Relaxed structures from a DFT study of the aqueous cleavage of the Si-N bond of Si(NH2)3-NHSi(OH)3 (a cluster model of silicon nitride) by water; 3 further explicit waters

They can include metastable forms and fragments. Learned potentials proposed many of the starting structures.

The reactants' complex (18 H, 4 N, 7 O and 2 Si atoms, singlet), relaxed in B3LYP-D4 in a continuum of water:
31
pbc="F F F"
N -0.096 1.001 2.075
Si -0.346 1.668 0.485
N -1.853 2.467 0.581
N 1.145 2.489 0.127
N -0.485 0.538 -0.811
Si -1.749 -0.505 -1.3
O -2.39 -1.315 -0.021
O -1.202 -1.51 -2.47
O -2.984 0.367 -1.956
O 1.935 -2.081 0.385
O -0.43 -1.724 1.815
O 3.086 0.437 0.153
O 1.001 -2.965 -1.987
H -0.779 1.254 2.79
H 0.84 1.083 2.472
H -2.078 3.076 1.364
H -2.337 2.76 -0.265
H 1.467 3.171 0.816
H 1.228 2.907 -0.801
H 0.382 0.397 -1.33
H -1.75 -1.582 0.685
H -0.389 -2.057 -2.293
H -3.837 -0.075 -2.081
H 2.305 -1.17 0.307
H 1.123 -1.988 0.932
H -0.308 -0.743 2.001
H -0.571 -2.148 2.676
H 3.57 0.495 -0.684
H 2.428 1.185 0.122
H 1.684 -2.805 -2.656
H 1.389 -2.629 -1.132

The products' complex (18 H, 4 N, 7 O and 2 Si atoms, singlet), relaxed in B3LYP-D4 in a continuum of water:
31
pbc="F F F"
N -2.665 1.774 -1.593
Si -0.919 1.586 -0.701
N 0.842 1.456 0.151
N -0.463 0.371 -1.848
N -0.882 -1.105 2.051
Si 0.058 -2.006 0.892
O 0.18 -3.563 1.462
O 1.445 -1.261 0.656
O -0.855 -2.125 -0.486
O 2.85 -0.346 2.706
O -0.749 3.229 -0.956
O -1.708 1.15 0.684
O 2.466 -0.874 -1.757
H -3.269 2.418 -1.074
H -2.599 2.142 -2.548
H 1.097 0.468 0.39
H 0.879 1.99 1.024
H -0.959 0.297 -2.733
H -1.775 -1.516 2.328
H -0.383 -0.835 2.9
H 0.661 -4.196 0.908
H -3.169 0.884 -1.646
H -0.827 -1.3 -1.034
H 3.106 -1.111 3.241
H 2.323 -0.731 1.944
H 0.523 0.138 -1.987
H 0.061 3.663 -0.652
H -1.366 0.379 1.228
H 2.089 -1.089 -0.853
H 2.407 -1.7 -2.256
H 1.601 1.812 -0.44

An intermediate (18 H, 4 N, 7 O and 2 Si atoms, singlet), relaxed in B3LYP-D4 in a continuum of water:
31
pbc="F F F"
N 1.147 -0.803 2.751
Si 0.575 -0.003 1.348
N 1.885 1.454 1.714
N -0.755 -1.426 1.087
N 1.23 -0.263 -0.246
Si 0.423 -0.244 -1.769
O 1.277 -1.155 -2.872
O -1.104 -0.671 -1.625
O 0.626 1.307 -2.37
O -0.619 1.174 1.426
O -0.033 3.272 -0.446
O -2.785 0.817 -0.255
O -1.866 -3.14 -2.21
H 0.79 -1.695 3.078
H 1.904 -0.464 3.337
H 1.711 1.915 2.613
H 2.859 1.134 1.733
H -1.531 -1.406 1.755
H -0.335 -2.358 1.141
H 2.232 -0.087 -0.325
H 1.213 -2.117 -2.778
H -1.144 -1.334 0.13
H 0.264 1.485 -3.251
H -1.471 1.009 0.952
H 1.828 2.183 0.997
H 0.205 2.662 -1.176
H -0.294 2.664 0.275
H -2.91 1.68 -0.676
H -2.195 0.296 -0.884
H -1.557 -3.676 -1.465
H -1.568 -2.208 -1.99

An intermediate (18 H, 4 N, 7 O and 2 Si atoms, singlet), relaxed in B3LYP-D4 in a continuum of water:
31
pbc="F F F"
N 1.68 0.017 -1.898
Si 0.177 -0.642 -1.351
N -0.185 -2.32 -1.501
N -0.575 -0.36 -3.183
N -1.017 0.45 -0.671
Si -0.932 1.506 0.681
O -1.003 3.109 0.244
O -2.333 1.442 1.573
O 0.392 1.139 1.519
O 0.974 -0.958 0.323
O -0.206 -2.545 2.102
O -0.038 -0.345 3.703
O 2.632 2.498 0.932
H -1.556 -0.647 -3.262
H 1.733 0.654 -2.688
H -0.056 -2.985 -0.745
H -0.752 -2.711 -2.247
H -0.058 -0.888 -3.894
H -0.54 0.625 -3.465
H -1.839 0.607 -1.254
H -0.265 3.437 -0.29
H -2.601 0.563 1.879
H 0.862 -0.075 0.894
H 2.864 2.171 0.05
H 0.526 -1.646 0.896
H -1.129 -2.738 1.879
H 2.431 0.197 -1.237
H 0.108 0.286 2.94
H -0.844 -0.034 4.141
H 1.797 2.005 1.163
H -0.245 -1.811 2.769

An intermediate (18 H, 4 N, 7 O and 2 Si atoms, singlet), relaxed in B3LYP-D4 in a continuum of water:
31
pbc="F F F"
N -1.944 0.543 1.231
Si -0.23 0.323 0.879
N -0.447 1.905 -0.432
N 1.043 1.276 1.629
N 0.2 -0.654 -0.513
Si -0.086 -2.294 -0.9
O 1.05 -2.907 -1.929
O -0.126 -3.158 0.497
O -1.457 -2.52 -1.779
O -0.04 -1.03 1.985
O 3.341 0.834 0.122
O -3.359 -0.884 -0.72
O 2.076 2.004 -2.029
H -2.281 0.129 2.1
H -2.352 1.473 1.14
H -0.676 2.786 0.038
H -1.2 1.73 -1.102
H 1.297 1.002 2.577
H 1.002 2.293 1.581
H 0.435 -0.119 -1.348
H 1.963 -2.936 -1.607
H -0.102 -2.524 1.267
H -2.222 -1.98 -1.448
H -0.406 -0.908 2.872
H 0.408 2.075 -0.987
H 2.528 0.939 0.7
H 3.409 -0.12 -0.038
H -2.869 -0.379 -0.005
H -4.076 -1.343 -0.257
H 2.615 1.592 -1.309
H 2.509 2.851 -2.213

An intermediate (18 H, 4 N, 7 O and 2 Si atoms, singlet), relaxed in B3LYP-D4 in a continuum of water:
31
pbc="F F F"
N 0.918 0.055 2.138
Si 0.211 -1.205 1.138
N -0.751 -2.477 1.754
N 1.819 -2.339 1.285
N -1.429 -0.059 0.921
Si -1.201 1.468 -0.039
O -0.824 0.99 -1.501
O -2.554 2.395 0.082
O -0.06 2.277 0.813
O 0.568 -1.085 -0.488
O -2.725 0.577 -3.326
O 1.301 2.027 -2.723
O 2.937 0.248 -1.29
H 1.882 -0.071 2.448
H 0.366 0.312 2.959
H -0.376 -3.361 2.087
H -1.749 -2.403 1.93
H 1.994 -2.675 2.238
H 1.756 -3.167 0.684
H -2.149 -0.633 0.467
H 0.045 -0.425 -1.018
H 2.665 -1.839 0.991
H 0.526 1.639 1.31
H 0.476 1.691 -2.267
H -1.809 0.145 1.853
H -2.006 0.744 -2.654
H -2.632 1.294 -3.971
H 1.371 2.958 -2.463
H -3.24 2.279 -0.593
H 2.47 0.94 -1.811
H 2.198 -0.3 -0.953

An intermediate (18 H, 4 N, 7 O and 2 Si atoms, singlet), relaxed in B3LYP-D4 in a continuum of water:
31
pbc="F F F"
N -0.659 -0.506 -1.164
Si -0.53 -1.395 0.468
N -1.677 -2.594 0.833
N 0.583 -2.731 -0.453
N -1.613 -0.01 1.293
Si -0.983 1.735 1.129
O 0.517 1.63 1.659
O -1.894 2.615 2.211
O -1.283 2.072 -0.395
O 0.811 -0.949 1.311
O 2.176 -0.489 -1.682
O 0.681 3.036 -1.92
O 2.443 1.729 -0.11
H 0.277 -0.451 -1.613
H -1.29 -0.978 -1.821
H -2.525 -2.418 1.363
H -1.567 -3.578 0.604
H 0.101 -3.267 -1.182
H 0.964 -3.414 0.21
H -1.697 -0.25 2.288
H 0.805 0.021 1.59
H 1.387 -2.265 -0.895
H -0.989 0.495 -1.048
H 1.722 1.725 0.603
H -2.573 -0.052 0.934
H 2.573 -0.292 -2.542
H 2.355 0.307 -1.118
H 1.456 2.703 -1.427
H -2.76 2.911 1.896
H 3.272 1.951 0.339
H -0.082 2.708 -1.361

An intermediate (18 H, 4 N, 7 O and 2 Si atoms, singlet), relaxed in B3LYP-D4 in a continuum of water:
31
pbc="F F F"
N 0.878 -0.228 0.997
Si -0.163 -1.572 0.182
N -0.941 -2.638 1.263
N 1.451 -2.742 0.249
N -1.713 -0.291 0.367
Si -1.606 1.187 -0.687
O -1.536 0.53 -2.182
O -3.043 1.992 -0.633
O -0.353 1.998 -0.157
O -0.133 -1.491 -1.409
O 2.174 -0.454 -2.367
O -0.387 3.321 2.158
O 1.869 2.238 -1.582
H 1.881 -0.287 0.792
H 0.788 -0.238 2.02
H -0.562 -3.54 1.538
H -1.893 -2.513 1.595
H 1.837 -2.926 1.181
H 1.233 -3.654 -0.164
H -2.552 -0.827 0.117
H -0.983 -0.321 -2.085
H 2.211 -2.355 -0.32
H 0.558 0.717 0.665
H -0.647 4.231 1.957
H -1.853 -0.033 1.351
H 1.325 -0.857 -2.044
H 2.108 0.49 -2.1
H -0.388 2.854 1.276
H -3.134 2.699 0.023
H 2.548 2.528 -0.956
H 1.026 2.18 -1.043
